Relaxed structures: amorphous SiO2/HfO2 with an oxide layer of 50% Ac and 50% Ce

Each slab has the added oxide between SiO2 below and HfO2 above. Learned potentials melted, quenched and relaxed it. DFT then relaxed only its middle, for up to 12 steps.

A slab (Ac4Ce4Hf24O110Si24), relaxed in r2SCAN:
166
Lattice="10.5 0 0 0 10.5 0 0 0 30" pbc="T T F"
O 0.84 8.941 5.328
O 9.098 7.178 5.571
O 5.346 7.885 5.647
O 3.725 9.862 5.591
O 8.989 4.465 5.833
O 6.382 10.398 5.782
O 1.665 0.791 5.895
O 8.192 1.866 5.988
O 4.191 5.452 6.024
O 6.791 5.821 6.048
Si 2.143 9.735 6.032
O 2.261 3.598 6.059
Si 9.937 8.491 6.107
Si 5.168 9.394 6.215
O 8.937 9.77 6.197
Si 8.383 5.905 6.317
Si 5.375 6.476 6.446
Si 7.77 0.373 6.496
Si 1.586 2.216 6.657
Si 9.028 3.075 6.685
O 0.037 2.566 6.863
Si 2.922 4.879 6.851
O 1.899 6.135 7.09
O 2.336 8.826 7.394
O 10.449 7.977 7.562
O 5.347 9.317 7.844
O 8.534 5.994 7.942
Si 1.474 7.513 7.87
O 2.355 1.893 8.044
O 5.153 6.781 8.043
O 7.542 0.557 8.091
O 8.458 3.424 8.183
O 3.437 4.273 8.282
Si 5.214 8.133 8.958
Si 2.932 2.97 9.097
Si 8.52 4.809 9.053
O 1.677 7.423 9.475
Si 7.999 0.38 9.621
O 3.932 8.614 9.813
O 9.506 10.233 9.798
O 7.21 5.028 9.95
O 4.201 2.765 10.141
O 1.687 3.202 10.115
O 9.744 4.757 10.113
O 6.274 7.561 10.055
O 1.605 10.025 10.2
O 7.964 1.877 10.267
Si 2.419 8.593 10.389
O 7.051 9.976 10.573
Si 6.253 6.079 10.703
O 4.813 5.361 10.763
Si 0.196 0.004 10.899
O 10.312 1.589 11.322
Si 4.561 3.833 11.358
Si 8.732 1.927 11.685
Si 1.813 3.167 11.739
Si 9.7 4.65 11.729
O 2.434 8.126 11.928
O 3.095 4.149 12.1
O 6.767 6.258 12.244
Si 7.223 9.856 12.222
O 8.709 3.458 12.27
O 0.667 4.225 12.292
O 9.396 6.121 12.326
O 2.149 1.774 12.44
O 0.26 9.839 12.362
O 5.611 3.47 12.475
O 8.108 0.738 12.588
O 8.157 8.516 12.574
Si 8.094 6.95 12.931
O 5.844 9.722 12.964
Ce 2.199 6.285 13.099
Ce 1.581 0.232 13.822
O 3.958 6.224 14.165
Ac 5.904 4.718 14.512
O 7.956 6.47 14.459
O 1.138 6.117 14.797
O 0.902 1.793 15.026
O 3.551 0.982 15.086
O 7.761 10.425 15.117
Ac 5.246 9.591 15.22
O 2.704 8.769 15.413
O 0.188 9.501 15.43
O 4.051 3.974 15.946
Ce 2.58 2.436 16.305
Ac 9.559 5.887 16.258
Si 1.449 9.099 16.368
O 5.422 7.377 16.577
Ac 3.216 6.206 16.655
Ce 8.781 10.217 16.668
O 7.197 4.486 16.856
O 8.4 7.841 17.133
O 1.463 4.321 17.247
O 1.057 7.726 17.213
O 6.666 9.879 17.347
O 1.708 10.388 17.352
Hf 6.653 7.821 18.064
O 8.169 1.326 18.45
Hf 6.364 4.229 18.592
O 2.609 2.263 18.71
O 4.687 5.379 18.652
O 5.454 2.261 18.847
O 0.138 2.193 18.912
O 10.045 5.732 18.852
O 4.875 9.353 18.879
O 10.128 9.435 18.951
Hf 6.473 0.366 19.183
Hf 1.218 3.96 19.189
Hf 0.708 7.54 19.198
Hf 1.267 0.454 19.26
O 7.25 6.142 19.252
O 2.155 6.12 19.398
O 2.071 8.873 19.721
O 7.356 8.935 19.673
O 7.869 3.787 19.923
Hf 9.036 2.143 20.174
Hf 3.98 2.307 20.294
Hf 8.818 5.554 20.414
Hf 3.862 5.611 20.463
Hf 3.867 9.338 20.512
O 2.754 0.646 20.582
O 2.685 3.908 20.57
Hf 8.963 9.447 20.631
O 7.863 0.637 20.8
O 10.239 4.001 20.83
O 9.867 7.475 20.841
O 5.183 0.52 20.88
O 10.409 0.522 20.891
O 5.167 4.03 20.868
O 4.596 7.462 20.929
O 1.544 2.254 22.532
O 6.793 2.265 22.524
O 1.546 5.76 22.531
O 6.796 5.751 22.524
O 1.542 9.256 22.532
O 6.791 9.253 22.523
O 4.266 2.258 22.718
O 9.519 2.258 22.718
O 4.269 5.757 22.716
O 9.522 5.759 22.723
O 4.265 9.258 22.719
O 9.516 9.258 22.718
Hf 0.136 0.507 23.014
Hf 5.382 0.508 23.007
Hf 0.139 4.008 23.014
Hf 5.39 4.007 23.009
Hf 0.138 7.509 23.016
Hf 5.385 7.508 23.006
Hf 2.804 2.256 24.114
Hf 8.051 2.257 24.108
Hf 2.806 5.756 24.112
Hf 8.051 5.755 24.11
Hf 2.801 9.256 24.115
Hf 8.049 9.256 24.107
O 1.51 0.506 24.486
O 3.952 0.507 24.539
O 6.759 0.509 24.472
O 9.199 0.507 24.536
O 1.515 4.009 24.484
O 3.957 4.006 24.537
O 6.762 4.009 24.485
O 9.204 4.005 24.538
O 1.512 7.509 24.488
O 3.955 7.506 24.535
O 6.76 7.504 24.476
O 9.201 7.508 24.539

A slab (Ac4Ce4Hf24O110Si24), relaxed in r2SCAN:
166
Lattice="10.5 0 0 0 10.5 0 0 0 30" pbc="T T F"
O 9.739 0.756 5.289
O 1.187 9.284 5.419
O 9.006 8.667 5.617
O 8.738 3.546 5.716
O 8.251 6.157 5.7
Si 10.173 9.781 5.875
O 3.973 8.956 6.018
O 6.047 0.08 6.134
O 2.245 6.961 6.076
Si 9.345 2.083 6.2
O 5.645 2.652 6.225
O 3.972 4.904 6.225
O 6.487 8.022 6.287
Si 2.411 8.58 6.29
Si 8.047 7.609 6.414
Si 8.325 4.835 6.637
O 3.032 2.526 6.743
Si 5.438 9.182 6.693
Si 6.451 1.424 6.937
O 0.265 2.458 6.866
Si 4.377 3.445 6.857
Si 2.793 5.747 7.004
O 8.058 1.578 7.06
Si 1.647 2.975 7.498
O 1.712 4.614 7.476
O 6.914 4.845 7.484
O 10.213 9.863 7.496
O 9.506 5.06 7.75
O 2.159 9.079 7.826
O 8.411 7.379 8.023
O 3.34 6.514 8.316
O 5.422 9.258 8.336
O 4.755 3.789 8.417
O 0.404 7.352 8.419
Si 0.667 8.96 8.44
O 5.941 1.275 8.47
Si 9.608 6.411 8.648
O 1.731 2.239 8.927
Si 6.05 4.673 8.865
Si 5.361 0.009 9.338
O 5.613 6.12 9.48
Si 4.036 6.561 9.761
O 3.922 0.467 9.906
O 0.722 9.576 9.939
O 6.797 3.861 10.029
O 9.459 6.031 10.191
O 10.318 1.594 10.421
Si 1.18 2.488 10.427
O 3.811 8.04 10.389
O 8.763 9.937 10.486
O 6.168 9.992 10.657
Si 10.238 0.029 10.789
O 1.038 3.991 10.924
O 3.609 5.541 10.942
O 7.529 1.584 11.186
Si 7.512 10.493 11.349
Si 3.421 0.694 11.418
Si 7.341 3.137 11.352
O 2.183 1.724 11.473
O 8.753 3.824 11.649
Si 9.144 5.393 11.63
Si 3.326 8.285 11.959
O 2.857 9.853 12.124
O 7.86 6.192 12.252
O 2.076 7.308 12.285
O 4.602 1.285 12.358
O 10.445 10.497 12.42
Ce 2.035 5.163 12.545
O 6.311 3.339 12.612
O 10.257 5.6 12.789
O 3.806 3.762 12.92
Ac 5.46 5.909 12.865
O 4.592 8.038 12.892
O 7.832 10.089 12.904
Si 4.897 2.633 13.217
Si 9.349 9.975 13.541
O 9.786 8.458 13.815
Ce 8.792 6.69 14.264
O 3.373 5.871 14.367
Ac 1.591 0.802 14.835
O 5.118 2.329 14.754
O 9.643 0.322 14.87
O 1.157 3.044 15.039
O 6.892 6.229 15.017
O 9.69 5.497 15.856
O 1.753 8.295 16.035
Ce 3.491 6.829 16.185
Ac 6.625 3.355 16.325
O 8.543 8.075 16.342
O 5.101 8.232 16.292
O 8.992 2.716 16.536
Hf 0.126 3.842 16.481
Hf 6.705 7.336 16.899
O 1.589 5.612 16.998
O 5.405 5.612 17.024
Ce 0.137 7.425 16.952
O 1.029 0.799 17.125
Ac 8.847 0.319 17.359
O 6.5 1.167 17.566
O 6.764 9.094 18.398
O 0.473 3.735 18.506
O 0.248 9.176 18.534
O 3.6 1.307 18.571
O 3.519 6.587 18.636
O 3.563 9.303 18.628
O 6.705 3.852 18.657
Hf 1.924 0.071 18.762
Hf 5.291 0.12 18.767
O 3.564 4.075 18.815
O 7.079 6.573 18.786
O 10.475 6.529 18.943
Hf 1.844 5.322 19.084
Hf 5.293 5.327 19.105
O 8.863 1.634 19.608
O 1.586 1.517 20.118
O 5.504 1.509 20.226
Hf 3.581 2.629 20.167
Hf 7.186 2.746 20.194
Hf 10.449 2.798 20.208
Hf 3.56 7.958 20.203
Hf 0.192 8.05 20.247
Hf 6.926 8.055 20.162
O 1.882 6.788 20.534
O 5.255 6.803 20.514
O 8.795 8.791 20.618
O 1.824 9.329 20.637
O 5.33 9.349 20.61
O 1.783 4.007 20.715
O 5.281 3.998 20.74
O 8.805 3.961 20.751
O 0.037 2.83 22.344
O 3.562 2.83 22.347
O 0.052 8.08 22.342
O 3.572 8.082 22.34
O 7.062 8.079 22.345
O 7.05 2.828 22.35
O 0.053 0.108 22.535
O 3.557 0.109 22.533
O 7.056 0.109 22.542
O 0.054 5.356 22.542
O 3.56 5.357 22.543
O 7.056 5.358 22.548
Hf 1.804 4.249 22.827
Hf 5.307 4.244 22.836
Hf 8.802 4.243 22.833
Hf 1.806 9.499 22.82
Hf 5.308 9.495 22.824
Hf 8.803 9.494 22.826
Hf 0.049 1.581 23.927
Hf 3.554 1.58 23.928
Hf 7.052 1.581 23.935
Hf 0.058 6.833 23.928
Hf 3.563 6.835 23.928
Hf 7.06 6.835 23.935
O 1.803 0.44 24.345
O 1.796 2.879 24.294
O 5.301 2.877 24.313
O 8.795 2.878 24.311
O 1.813 8.133 24.291
O 5.313 8.131 24.303
O 8.808 8.13 24.305
O 5.299 0.434 24.351
O 8.804 0.435 24.353
O 1.809 5.693 24.351
O 5.307 5.689 24.359
O 8.811 5.687 24.357

A slab (Ac4Ce4Hf24O110Si24), relaxed in r2SCAN:
166
Lattice="10.5 0 0 0 10.5 0 0 0 30" pbc="T T F"
O 0.157 7.94 5.428
O 8.508 2.124 5.461
O 2.84 7.321 5.511
O 8 7.351 5.472
O 0.565 1.267 5.615
O 2.162 9.77 5.625
O 5.884 2.443 5.7
O 5.411 6.386 5.676
O 3.276 1.653 5.832
O 7.429 4.682 5.829
O 9.048 9.944 5.827
Si 1.643 8.293 6.008
Si 9.534 1 6.094
Si 7.337 3.072 6.134
Si 6.974 6.236 6.147
Si 9.2 8.319 6.078
Si 1.981 0.748 6.24
Si 3.934 6.487 6.37
O 3.195 5.057 6.595
Si 4.66 1.943 6.65
O 4.979 0.571 7.466
O 1.437 8.235 7.605
O 9.583 1.3 7.697
O 7.467 2.858 7.742
O 4.41 3.12 7.739
O 7.012 6.582 7.749
O 9.196 7.953 7.681
O 4.149 7.168 7.812
O 1.915 0.639 7.886
Si 3.121 4.091 7.883
O 1.792 3.168 8.015
O 7.395 0.229 8.312
Si 8.22 1.629 8.5
Si 5.835 0.018 8.719
Si 8.152 7.243 8.709
Si 1.863 1.843 8.978
O 5.357 9.034 9.142
O 3.138 5.001 9.186
Si 1.45 8.23 9.199
Si 4.399 7.734 9.285
O 8.947 6 9.377
O 2.94 8.274 9.791
O 3.223 1.864 9.851
O 7.736 8.246 9.877
O 5.64 1.051 10
O 8.438 2.147 9.978
O 0.737 1.694 10.134
O 0.245 8.138 10.109
O 4.87 6.515 10.299
Si 4.002 5.109 10.539
O 4.856 3.723 10.73
Si 4.555 2.07 10.751
Si 9.311 5.68 10.913
O 0.323 5.123 11.017
O 8.2 4.547 11.347
Si 8.317 2.924 11.393
Si 8.153 8.366 11.451
O 2.937 5.346 11.712
Si 0.609 1.963 11.76
O 9.064 9.67 11.772
O 8.837 6.925 11.89
O 9.71 2.659 12.132
O 7.082 2.36 12.198
O 1.713 3.105 12.183
Si 1.463 4.763 12.169
O 4.489 1.51 12.253
O 6.789 8.615 12.267
O 0.589 0.599 12.62
Ce 6.577 0.355 12.854
Si 9.883 10.1 13.172
O 1.002 5.38 13.522
Ac 6.573 5.906 13.804
O 8.634 0.317 13.998
O 10.495 8.898 13.997
O 4.537 4.505 14.32
Ce 4.026 2.533 14.479
O 6.037 1.255 14.576
O 5.95 7.851 14.815
O 2.771 1.129 15.033
O 8.584 5.625 15.225
Ac 0.283 6.836 15.204
O 2.155 5.348 16.073
O 6.125 5.366 16.186
Ac 7.633 0.653 16.381
Si 6.008 8.296 16.36
O 5.594 9.885 16.424
Ac 3.069 9.931 16.672
Ce 3.905 5.226 16.802
O 4.448 2.944 16.903
O 7.529 8.092 16.985
O 1.335 8.199 16.997
O 8.139 2.886 17.108
Ce 7.895 5.058 17.113
O 4.69 7.651 17.136
O 9.684 6.531 18.53
O 2.696 1.213 18.631
O 6.487 1.321 18.71
O 9.906 1.329 18.812
O 3.031 6.465 18.777
Hf 4.666 2.575 18.927
O 2.841 3.8 18.87
O 6.415 3.882 18.881
O 9.906 3.857 18.92
O 6.396 6.508 18.865
Hf 1.044 7.84 18.939
O 9.809 9.073 18.877
O 2.935 9.029 18.971
Hf 8.07 7.868 19.125
O 6.313 9.07 19.053
Hf 8.183 2.547 19.226
Hf 1.112 2.519 19.267
Hf 4.652 7.744 19.287
Hf 6.351 0.005 20.412
O 4.582 1.102 20.398
Hf 2.877 5.182 20.383
Hf 6.37 5.201 20.447
Hf 9.867 5.268 20.364
O 1.088 6.338 20.397
Hf 9.872 10.427 20.398
Hf 2.856 10.455 20.409
O 8.16 6.376 20.603
O 1.133 1.136 20.703
O 8.13 1.089 20.65
O 4.632 6.336 20.744
O 4.629 3.799 20.751
O 8.12 3.835 20.849
O 1.099 9.085 20.764
O 8.142 9.084 20.842
O 1.146 3.822 20.858
O 4.585 9.107 20.906
O 2.873 4.976 22.523
O 6.37 4.982 22.521
O 9.871 4.976 22.519
O 2.873 10.224 22.523
O 6.371 10.231 22.519
O 9.868 10.227 22.52
O 2.87 2.447 22.715
O 9.871 2.45 22.715
O 6.37 2.454 22.713
O 2.87 7.697 22.717
O 6.37 7.704 22.72
O 9.871 7.699 22.71
Hf 1.122 3.564 23.005
Hf 4.62 3.567 23.005
Hf 8.121 3.568 23.002
Hf 1.121 8.813 23.002
Hf 4.619 8.816 23.007
Hf 8.121 8.818 23.003
Hf 2.87 0.977 24.107
Hf 6.37 0.981 24.103
Hf 9.869 0.978 24.105
Hf 2.87 6.227 24.108
Hf 6.37 6.231 24.108
Hf 9.87 6.23 24.102
O 1.12 2.125 24.534
O 4.62 2.127 24.531
O 8.119 2.128 24.528
O 1.12 4.934 24.476
O 4.621 4.935 24.479
O 8.121 4.936 24.476
O 1.118 7.376 24.531
O 4.618 7.376 24.535
O 8.123 7.378 24.53
O 1.119 10.183 24.473
O 4.622 10.185 24.48
O 8.121 10.186 24.478

A slab (Ac4Ce4Hf24O110Si24), relaxed in r2SCAN:
166
Lattice="10.5 0 0 0 10.5 0 0 0 30" pbc="T T F"
O 2.934 7.616 5.262
O 2.021 5.082 5.416
O 2.283 10.496 5.63
O 10.009 3.853 5.781
O 4.697 5.555 5.82
Si 3.159 6.142 5.946
O 1.854 2.555 6.035
O 7.084 4.106 6.037
Si 2.674 8.983 6.144
Si 1.091 3.98 6.214
O 6.705 0.15 6.394
Si 2.622 1.268 6.614
O 4.266 1.364 6.602
Si 8.585 3.684 6.627
O 9.384 10.019 6.591
Si 6.032 5.204 6.71
O 4.204 9.258 6.721
Si 5.177 0.056 7.001
O 8.49 2.088 6.971
O 6.965 6.523 6.964
O 1.292 8.655 6.976
Si 8.154 0.487 7.122
O 9.471 7.399 7.194
Si 10.236 8.835 7.387
O 2.877 6.383 7.533
O 1.141 4.42 7.78
O 8.774 4.814 7.808
Si 8.352 6.4 7.826
O 2.164 1.002 8.174
O 5.543 4.683 8.184
Si 2.068 5.465 8.597
O 5.476 10.496 8.564
O 8.065 0.122 8.7
O 10.174 1.625 9.004
O 10.206 9.215 8.967
O 8.287 6.758 9.384
Si 1.214 1.365 9.463
O 3.255 4.747 9.497
O 1.069 6.326 9.512
Si 8.707 1.256 9.683
Si 4.891 4.743 9.657
O 7.785 2.512 10.006
Si 5.584 10.001 10.104
O 5.35 6.151 10.318
O 6.468 8.616 10.365
O 1.245 0.042 10.466
O 1.442 2.616 10.504
O 5.412 3.477 10.543
Si 10.314 9.74 10.501
O 4.098 9.701 10.581
Ce 9.852 6.503 10.765
O 6.38 0.731 10.89
O 9.167 0.322 10.975
Si 6.515 2.434 11.199
Si 6.189 7.238 11.199
O 10.365 8.546 11.559
O 7.528 6.493 11.844
O 3.163 1.682 12.04
Si 1.774 2.487 12.094
Ac 2.856 8.523 12.088
O 7.592 3.129 12.349
O 1.255 6.478 12.287
O 5.189 7.586 12.447
O 9.697 5.029 12.515
O 5.637 1.98 12.721
O 1.758 3.947 12.846
O 0.761 1.614 13.021
Si 4.283 1.187 13.09
Si 0.727 5.22 13.138
Hf 7.51 4.953 13.269
O 7.546 9.166 13.294
O 4.515 10.12 13.331
Ce 7.699 0.679 13.544
O 5.579 4.888 13.506
O 1.735 9.855 14.135
O 9.725 10.417 14.157
Si 0.679 0.625 14.306
O 3.804 1.81 14.517
Ce 5.752 8.326 14.482
Ac 9.519 7.942 14.615
O 0.496 5.62 14.662
O 7.31 6.764 14.679
O 3.378 7.929 14.653
Ce 4.297 4.046 14.927
O 8.125 4.437 15.166
O 6.529 10.405 15.189
Si 2.443 9.001 15.441
O 6.273 2.562 15.483
O 8.752 1.96 15.677
O 0.825 1.26 15.777
Si 7.683 3.126 16.029
Hf 5.021 0.932 16.07
O 2.79 4.611 16.233
O 1.131 8.44 16.238
O 3.401 10.023 16.261
O 5.395 5.016 16.632
O 9.014 9.381 16.738
Ac 0.384 4.47 16.772
O 6.488 8.065 16.818
O 4.178 2.453 17.019
Hf 7.121 6.129 16.981
O 9.141 6.673 16.96
Hf 9.755 0.768 17.099
O 7.828 3.735 17.556
O 5.466 0.136 17.836
Hf 10.31 8.107 17.975
Hf 3.936 4.238 18.068
O 7.988 0.954 18.194
O 0.987 6.331 18.161
Hf 7.147 9.507 18.163
O 10.186 2.389 18.356
O 0.557 10.206 18.355
O 2.125 3.241 18.486
Ac 3.039 0.78 18.563
O 6.664 6.291 18.872
O 3.801 6.08 18.971
O 8.854 8.998 19.299
Hf 8.359 2.732 19.353
O 4.904 3.257 19.497
Hf 1.925 6.518 19.884
O 0.613 8.11 19.916
O 6.046 8.896 19.879
Hf 0.882 3.076 20.113
O 9.711 4.092 20.206
Hf 5.322 6.85 20.227
Hf 0.014 9.996 20.394
O 1.448 1.113 20.536
O 9.143 1.157 20.644
O 2.124 4.627 20.555
O 3.194 7.907 20.552
O 4.109 0.787 20.703
O 7.34 3.755 20.782
Hf 5.478 3.211 21.36
O 4.672 5.224 21.498
Hf 5.479 10.022 21.504
O 6.46 1.395 21.715
O 7.04 6.467 21.781
O 5.035 7.865 22.097
O 1.508 9.674 22.096
O 1.143 3.029 22.221
O 1.362 6.289 22.236
O 9.519 9.649 22.22
Hf 2.719 1.037 22.358
Hf 8.325 0.894 22.51
O 3.768 2.856 22.511
Hf 2.662 4.65 22.535
Hf 8.358 4.717 22.476
O 9.405 6.507 22.474
Hf 2.95 8.074 22.544
O 9.014 2.813 22.715
O 3.946 9.998 22.782
Hf 8.021 8.017 22.881
O 7.018 9.81 22.879
O 6.449 4.23 23.255
Hf 5.576 6.094 23.334
O 3.58 6.24 23.596
Hf 0.326 9.747 23.809
Hf 0.15 2.862 23.915
Hf 0.265 6.4 23.934
O 1.538 1.079 24.021
O 9.534 0.897 24.203
O 1.531 4.505 24.244
O 1.619 8.125 24.175
O 9.555 4.688 24.256
O 6.851 7.22 24.286
O 9.592 8.157 24.359

A slab (Ac4Ce4Hf24O110Si24), relaxed in r2SCAN:
166
Lattice="10.5 0 0 0 10.5 0 0 0 30" pbc="T T F"
O 0.076 7.246 5.298
O 2.615 6.814 5.474
O 7.717 6.801 5.827
O 3.907 4.44 5.878
O 1.752 9.341 5.94
O 5.443 2.107 5.964
O 6.523 4.466 6.015
Si 1.427 7.761 6.049
O 3.986 0.092 6.124
O 5.176 6.732 6.116
Si 9.23 7.217 6.227
Si 3.738 6.014 6.306
O 6.92 10.473 6.31
Si 5.208 3.607 6.441
O 9.103 8.836 6.413
Si 5.449 0.635 6.644
Si 6.545 5.991 6.583
Si 2.524 10.424 6.871
O 1.488 1.186 7.097
Si 8.323 10.082 7.08
O 9.348 0.839 7.282
O 10.342 3.313 7.311
O 9.539 5.99 7.271
O 1.266 7.563 7.666
Si 0.108 1.765 7.792
O 3.376 6.123 7.891
O 5.057 3.62 8.058
Si 10.142 4.735 8.092
O 6.45 5.825 8.234
O 5.37 0.556 8.263
O 2.964 9.984 8.39
O 7.96 9.428 8.507
O 1.083 5.178 8.702
Si 2.001 6.512 8.662
Si 5.653 4.68 9.121
Si 4.172 0.146 9.269
O 9.162 4.492 9.337
O 0.344 1.93 9.376
Si 7.584 9.128 10.004
O 3.703 1.464 10.09
O 6.743 3.944 10.098
O 2.173 7.313 10.058
O 4.444 4.993 10.187
O 6.478 7.978 10.294
O 6.984 0.03 10.504
O 4.455 9.592 10.455
Si 8.309 3.937 10.579
Si 10.223 1.673 10.849
O 8.666 2.304 10.773
O 0.006 0.064 10.945
O 8.841 8.576 10.869
Si 5.354 8.553 11.329
Si 3.758 4.716 11.62
Si 2.763 7.313 11.57
O 4.375 7.298 11.589
Si 3.443 1.725 11.666
O 2.919 3.299 11.653
O 8.568 4.724 11.929
Si 9.684 9.535 11.892
O 2.487 5.725 11.977
O 0.323 2.45 12.109
Ce 6.868 1.136 12.256
O 2.513 0.627 12.384
O 4.767 1.81 12.566
O 2.307 8.483 12.567
O 8.75 0.112 12.684
O 5.944 9.12 12.72
O 4.677 4.772 12.927
O 10.194 8.521 12.99
Ac 8.701 6.688 13.356
Ce 1.241 3.878 13.482
Si 2.513 9.882 13.482
O 0.521 5.788 13.976
O 6.295 6.576 13.965
O 6.955 1.377 14.232
Si 4.947 5.707 14.277
O 3.942 9.874 14.277
O 2.381 2.829 14.645
O 3.939 6.98 14.582
O 1.322 9.965 14.556
Hf 5.547 8.535 14.81
O 7.621 8.756 14.877
Ac 9.418 0.184 14.985
Ac 4.674 1.896 15.178
Ce 1.44 7.33 15.421
O 5.009 4.61 15.456
O 9.629 7.166 15.825
O 8.97 2.228 16.196
O 5.598 10.089 16.405
O 1.945 5.656 16.549
O 6.12 7.364 16.518
Hf 8.041 7.952 16.704
O 6.231 2.612 16.879
O 2.303 8.75 16.901
O 8.802 9.746 17.109
Si 7.794 2.499 17.217
Ac 5.674 5.15 17.744
O 8.07 3.886 18.085
Hf 5.753 10.489 18.295
O 4.101 1.221 18.384
O 7.992 6.579 18.447
Ce 2.26 10.114 18.423
O 7.682 1.353 18.491
Hf 2.156 5.333 18.489
O 3.787 6.529 18.518
O 0.309 1.08 18.624
O 0.336 9.059 18.649
O 0.384 6.439 18.663
O 3.441 3.843 18.876
O 0.665 3.921 18.985
Hf 9.247 10.233 19.017
Hf 9.422 5.067 19.073
O 4.464 9.194 19.065
O 7.212 9.223 19.064
Hf 4.139 2.408 20.047
O 5.865 3.645 19.971
Hf 0.379 2.322 20.159
Hf 3.899 7.61 20.152
Hf 7.607 7.621 20.19
Hf 0.519 7.765 20.194
Hf 7.428 2.522 20.261
O 2.234 8.867 20.295
O 9.142 3.626 20.474
O 9.255 8.836 20.527
O 5.811 1.116 20.572
O 2.265 1.529 20.568
O 2.204 6.297 20.601
O 5.775 6.77 20.575
O 9.201 1.091 20.672
O 9.235 6.304 20.691
O 0.498 2.316 22.319
O 3.989 2.316 22.319
O 7.495 2.311 22.317
O 0.501 7.563 22.3
O 3.984 7.564 22.301
O 7.495 7.558 22.298
O 0.496 5.034 22.512
O 3.996 5.035 22.512
O 7.496 5.029 22.503
O 0.499 10.288 22.502
O 3.995 10.288 22.502
O 7.496 10.284 22.495
Hf 2.246 0.907 22.799
Hf 5.747 0.901 22.794
Hf 9.248 0.901 22.795
Hf 5.747 6.146 22.786
Hf 9.246 6.145 22.786
Hf 2.246 6.151 22.79
Hf 0.496 3.564 23.906
Hf 3.996 3.565 23.905
Hf 7.496 3.562 23.902
Hf 0.498 8.811 23.886
Hf 3.994 8.813 23.887
Hf 7.497 8.81 23.881
O 2.245 2.269 24.282
O 5.747 2.266 24.272
O 9.246 2.264 24.274
O 2.246 4.713 24.325
O 5.749 4.711 24.324
O 9.243 4.709 24.323
O 2.245 7.519 24.265
O 5.744 7.517 24.252
O 9.247 7.514 24.254
O 2.247 9.961 24.318
O 5.748 9.957 24.313
O 9.245 9.954 24.311
